Relaxed structures: ReFeB2

In ReFeB2, every Fe atom was replaced by Co or Ni. Each began in the structure of ReFeB2, and the atoms and the lattice relaxed within its symmetry.

ReFeB2 (Amm2), spin-polarized, relaxed in r2SCAN+rVV10 (our DFT code):
{"group": "Amm2", "cell": {"a": 3.02, "b": 3.004, "c": 7.988}, "sites": [["B", "2a", 0, 0, 0.7124], ["B", "2b", 0.5, 0, 0.5825], ["Fe", "2b", 0.5, 0, 0.28], ["Re", "2a", 0, 0, 0.9952]]}

ReFeB2 (Amm2), spin-polarized, relaxed in TM (VASP):
{"group": "Amm2", "cell": {"a": 2.993, "b": 2.988, "c": 8.026}, "sites": [["B", "2a", 0, 0, 0.714], ["B", "2b", 0.5, 0, 0.5831], ["Fe", "2b", 0.5, 0, 0.2773], ["Re", "2a", 0, 0, 0.9958]]}

ReFeB2 (Amm2), spin-polarized, relaxed in HSEsol (our DFT code) (doubtful):
{"group": "Amm2", "cell": {"a": 3.019, "b": 2.995, "c": 8.025}, "sites": [["B", "2a", 0, 0, 0.7096], ["B", "2b", 0.5, 0, 0.5828], ["Fe", "2b", 0.5, 0, 0.2838], ["Re", "2a", 0, 0, 0.994]]}

ReCoB2 (Amm2), relaxed in PBEsol (our DFT code):
{"group": "Amm2", "cell": {"a": 2.994, "b": 2.995, "c": 7.892}, "sites": [["B", "2a", 0, 0, 0.283], ["B", "2b", 0.5, 0, 0.4159], ["Co", "2b", 0.5, 0, 0.7276], ["Re", "2a", 0, 0, 0.0033]]}

ReCoB2 (Amm2), relaxed in r2SCAN+rVV10 (our DFT code):
{"group": "Amm2", "cell": {"a": 3.001, "b": 3.002, "c": 7.869}, "sites": [["B", "2a", 0, 0, 0.2829], ["B", "2b", 0.5, 0, 0.4166], ["Co", "2b", 0.5, 0, 0.7271], ["Re", "2a", 0, 0, 0.0033]]}

ReCoB2 (Amm2), relaxed in TM (VASP):
{"group": "Amm2", "cell": {"a": 2.995, "b": 3.002, "c": 7.895}, "sites": [["B", "2a", 0, 0, 0.2836], ["B", "2b", 0.5, 0, 0.4162], ["Co", "2b", 0.5, 0, 0.7262], ["Re", "2a", 0, 0, 0.0039]]}

ReCoB2 (Amm2), relaxed in HSE06 (our DFT code):
{"group": "Amm2", "cell": {"a": 3.003, "b": 2.986, "c": 7.857}, "sites": [["B", "2a", 0, 0, 0.7168], ["B", "2b", 0.5, 0, 0.5831], ["Co", "2b", 0.5, 0, 0.2735], ["Re", "2a", 0, 0, 0.9967]]}

ReCoB2 (Amm2), relaxed in HSEsol (our DFT code):
{"group": "Amm2", "cell": {"a": 2.989, "b": 2.967, "c": 7.821}, "sites": [["B", "2a", 0, 0, 0.7172], ["B", "2b", 0.5, 0, 0.5831], ["Co", "2b", 0.5, 0, 0.2733], ["Re", "2a", 0, 0, 0.9965]]}

ReNiB2 (Amm2), relaxed in PBEsol (our DFT code):
{"group": "Amm2", "cell": {"a": 3.076, "b": 3.038, "c": 7.686}, "sites": [["B", "2a", 0, 0, 0.7147], ["B", "2b", 0.5, 0, 0.5765], ["Ni", "2b", 0.5, 0, 0.28], ["Re", "2a", 0, 0, 0.9989]]}

ReNiB2 (Amm2), relaxed in r2SCAN+rVV10 (our DFT code):
{"group": "Amm2", "cell": {"a": 3.078, "b": 3.041, "c": 7.687}, "sites": [["B", "2a", 0, 0, 0.7149], ["B", "2b", 0.5, 0, 0.5764], ["Ni", "2b", 0.5, 0, 0.2799], ["Re", "2a", 0, 0, 0.9988]]}

ReNiB2 (Amm2), relaxed in TM (VASP):
{"group": "Amm2", "cell": {"a": 3.064, "b": 3.04, "c": 7.727}, "sites": [["B", "2a", 0, 0, 0.7143], ["B", "2b", 0.5, 0, 0.5776], ["Ni", "2b", 0.5, 0, 0.2802], ["Re", "2a", 0, 0, 0.998]]}

ReNiB2 (Amm2), relaxed in HSE06 (our DFT code):
{"group": "Amm2", "cell": {"a": 3.088, "b": 3.028, "c": 7.673}, "sites": [["B", "2a", 0, 0, 0.7144], ["B", "2b", 0.5, 0, 0.576], ["Ni", "2b", 0.5, 0, 0.2804], ["Re", "2a", 0, 0, 0.9992]]}

ReNiB2 (Amm2), relaxed in HSEsol (our DFT code):
{"group": "Amm2", "cell": {"a": 3.073, "b": 3.01, "c": 7.635}, "sites": [["B", "2a", 0, 0, 0.7147], ["B", "2b", 0.5, 0, 0.576], ["Ni", "2b", 0.5, 0, 0.2803], ["Re", "2a", 0, 0, 0.999]]}
